Relaxed surfaces of YNiMg2 (Cmcm)

Miller indices refer to the conventional cell with roughly a = 3.7 Å, b = 24.3 Å, c = 4.0 Å. A slab's termination, or an adsorbate's site, needn't be the most stable one. Unless it was free, the lattice is the bulk crystal's, which may come from another functional.

A (010) slab (4 Mg, 2 Ni and 2 Y atoms), relaxed in RPBE:
8
Lattice="3.7199 0 0 0 3.9223 0 0 0 25.9624" pbc="T T F"
Mg 0 2.942 7.719
Mg 1.86 0.981 9.33
Y 0 2.942 11.392
Ni 1.86 0.981 12.234
Ni 1.86 2.942 13.729
Y 0 0.981 14.571
Mg 1.86 2.942 16.632
Mg 0 0.981 18.244

A (010) slab with H added as an adsorbate (1 H, 16 Mg, 8 Ni and 8 Y atoms), relaxed in RPBE with the first 16 atoms held:
33
Lattice="0 7.8446 0 -7.4397 -3.9223 0 0 0 25.9624" pbc="T T F"
Mg -3.72 -0.981 6.469
Mg -3.72 2.942 6.469
Mg 0 2.942 6.469
Mg 0 6.864 6.469
Mg -5.58 -2.942 8.08
Mg -5.58 0.981 8.08
Mg -1.86 0.981 8.08
Mg -1.86 4.903 8.08
Y -3.72 -0.981 10.142
Y -3.72 2.942 10.142
Y 0 2.942 10.142
Y 0 6.864 10.142
Ni -5.58 -2.942 10.984
Ni -5.58 0.981 10.984
Ni -1.86 0.981 10.984
Ni -1.86 4.903 10.984
Ni -5.58 -0.999 12.464
Ni -1.86 -0.981 12.515
Ni -1.86 2.942 12.515
Ni -5.58 2.96 12.464
Y -3.706 0.981 13.282
Y -0.014 4.903 13.282
Y -7.437 -2.942 13.374
Y -3.723 4.903 13.374
Mg -5.58 -0.904 15.276
Mg -5.58 2.865 15.276
Mg -1.86 -0.981 15.465
Mg -1.86 2.942 15.465
Mg -7.381 0.981 16.975
Mg -3.779 0.981 16.975
Mg -7.187 -2.942 17.053
Mg -3.973 4.903 17.053
H -5.58 -2.942 18.129

A (010) slab with H added as an adsorbate (1 H, 16 Mg, 8 Ni and 8 Y atoms), relaxed in RPBE with the first 16 atoms held:
33
Lattice="0 7.8446 0 -7.4397 -3.9223 0 0 0 25.9624" pbc="T T F"
Mg -3.72 -0.981 6.469
Mg -3.72 2.942 6.469
Mg 0 2.942 6.469
Mg 0 6.864 6.469
Mg -5.58 -2.942 8.08
Mg -5.58 0.981 8.08
Mg -1.86 0.981 8.08
Mg -1.86 4.903 8.08
Y -3.72 -0.981 10.142
Y -3.72 2.942 10.142
Y 0 2.942 10.142
Y 0 6.864 10.142
Ni -5.58 -2.942 10.984
Ni -5.58 0.981 10.984
Ni -1.86 0.981 10.984
Ni -1.86 4.903 10.984
Ni -5.58 -0.972 12.476
Ni -1.866 -0.984 12.506
Ni -5.58 2.934 12.466
Ni -1.854 2.938 12.506
Y -3.717 0.971 13.342
Y -0.002 0.985 13.305
Y -3.718 4.908 13.305
Y -0.003 4.893 13.342
Mg -5.58 2.967 15.239
Mg -1.97 -1.039 15.415
Mg -1.75 2.884 15.415
Mg -5.58 -1.031 15.478
Mg -0.011 0.683 17.002
Mg -7.278 1.086 16.987
Mg -3.882 1.086 16.987
Mg -3.708 4.605 17.002
H -5.58 0.075 17.444

A (010) slab with H added as an adsorbate (1 H, 16 Mg, 8 Ni and 8 Y atoms), relaxed in RPBE with the first 16 atoms held:
33
Lattice="0 7.8446 0 -7.4397 -3.9223 0 0 0 25.9624" pbc="T T F"
Mg -3.72 -0.981 6.469
Mg -3.72 2.942 6.469
Mg 0 2.942 6.469
Mg 0 6.864 6.469
Mg -5.58 -2.942 8.08
Mg -5.58 0.981 8.08
Mg -1.86 0.981 8.08
Mg -1.86 4.903 8.08
Y -3.72 -0.981 10.142
Y -3.72 2.942 10.142
Y 0 2.942 10.142
Y 0 6.864 10.142
Ni -5.58 -2.942 10.984
Ni -5.58 0.981 10.984
Ni -1.86 0.981 10.984
Ni -1.86 4.903 10.984
Ni -5.58 -0.953 12.44
Ni -5.58 2.914 12.44
Ni -1.86 -0.981 12.485
Ni -1.86 2.942 12.485
Y -3.708 0.981 13.331
Y -0.012 4.903 13.331
Y -7.384 -2.942 13.358
Y -3.776 4.903 13.358
H -5.58 -2.942 14.819
Mg -5.58 -0.957 15.411
Mg -1.86 -0.981 15.371
Mg -5.58 2.918 15.411
Mg -1.86 2.942 15.371
Mg -3.675 0.981 17.013
Mg -0.045 4.903 17.013
Mg -0.076 0.981 17.1
Mg -3.644 4.903 17.1

A (010) slab with H added as an adsorbate (1 H, 16 Mg, 8 Ni and 8 Y atoms), relaxed in RPBE with the first 16 atoms held:
33
Lattice="0 7.8446 0 -7.4397 -3.9223 0 0 0 25.9624" pbc="T T F"
Mg -3.72 -0.981 6.469
Mg -3.72 2.942 6.469
Mg 0 2.942 6.469
Mg 0 6.864 6.469
Mg -5.58 -2.942 8.08
Mg -5.58 0.981 8.08
Mg -1.86 0.981 8.08
Mg -1.86 4.903 8.08
Y -3.72 -0.981 10.142
Y -3.72 2.942 10.142
Y 0 2.942 10.142
Y 0 6.864 10.142
Ni -5.58 -2.942 10.984
Ni -5.58 0.981 10.984
Ni -1.86 0.981 10.984
Ni -1.86 4.903 10.984
Ni -5.58 -0.981 12.471
Ni -5.58 2.942 12.495
Ni -1.862 2.942 12.499
Ni -1.858 6.864 12.499
Y -3.718 0.976 13.322
Y -0.002 0.986 13.322
Y -3.718 4.908 13.322
Y -0.002 4.898 13.322
Mg -5.58 -0.981 15.271
Mg -5.58 2.942 15.41
Mg -1.914 2.942 15.409
Mg -1.806 6.864 15.409
Mg -7.337 -2.812 16.964
Mg -7.337 0.851 16.964
Mg -3.823 0.851 16.964
Mg -3.823 5.033 16.964
H -5.58 -0.981 17.312

A (010) slab with CO added as an adsorbate (1 C, 16 Mg, 8 Ni, 1 O and 8 Y atoms), relaxed in RPBE with the first 16 atoms held:
34
Lattice="0 7.8446 0 -7.4397 -3.9223 0 0 0 25.9624" pbc="T T F"
Mg -3.72 -0.981 6.469
Mg -3.72 2.942 6.469
Mg 0 2.942 6.469
Mg 0 6.864 6.469
Mg -5.58 -2.942 8.08
Mg -5.58 0.981 8.08
Mg -1.86 0.981 8.08
Mg -1.86 4.903 8.08
Y -3.72 -0.981 10.142
Y -3.72 2.942 10.142
Y 0 2.942 10.142
Y 0 6.864 10.142
Ni -5.58 -2.942 10.984
Ni -5.58 0.981 10.984
Ni -1.86 0.981 10.984
Ni -1.86 4.903 10.984
Ni -5.588 -0.988 12.495
Ni -1.852 -0.973 12.494
Ni -5.587 2.95 12.494
Ni -1.852 2.934 12.495
Y -3.727 0.98 13.312
Y -3.713 4.903 13.312
Y 0 4.903 13.31
Y 0 0.981 13.361
Mg -5.56 -0.97 15.385
Mg -1.884 -0.993 15.384
Mg -5.555 2.929 15.385
Mg -1.882 2.952 15.386
Mg -3.731 0.977 17.013
Mg -0.001 0.973 16.965
Mg -3.71 4.904 17.013
Mg 0 4.906 16.985
C -7.41 -2.923 19.196
O -7.394 -2.907 20.348

A (010) slab (16 Mg, 8 Ni and 8 Y atoms), relaxed in RPBE with the first 16 atoms held:
32
Lattice="0 7.8446 0 -7.4397 -3.9223 0 0 0 25.9624" pbc="T T F"
Mg -3.72 -0.981 6.469
Mg -3.72 2.942 6.469
Mg 0 2.942 6.469
Mg 0 6.864 6.469
Mg -5.58 -2.942 8.08
Mg -5.58 0.981 8.08
Mg -1.86 0.981 8.08
Mg -1.86 4.903 8.08
Y -3.72 -0.981 10.142
Y -3.72 2.942 10.142
Y 0 2.942 10.142
Y 0 6.864 10.142
Ni -5.58 -2.942 10.984
Ni -5.58 0.981 10.984
Ni -1.86 0.981 10.984
Ni -1.86 4.903 10.984
Ni -5.582 -0.981 12.485
Ni -1.86 -0.98 12.487
Ni -5.578 2.942 12.485
Ni -1.86 2.942 12.485
Y -3.72 0.98 13.325
Y -0.001 0.98 13.325
Y -3.72 4.904 13.325
Y -0.001 4.904 13.325
Mg -5.587 -0.981 15.385
Mg -1.861 -0.979 15.383
Mg -5.574 2.942 15.385
Mg -1.86 2.942 15.386
Mg -3.722 0.972 16.997
Mg 0 0.972 16.997
Mg -3.72 4.913 16.996
Mg -0.001 4.912 16.996
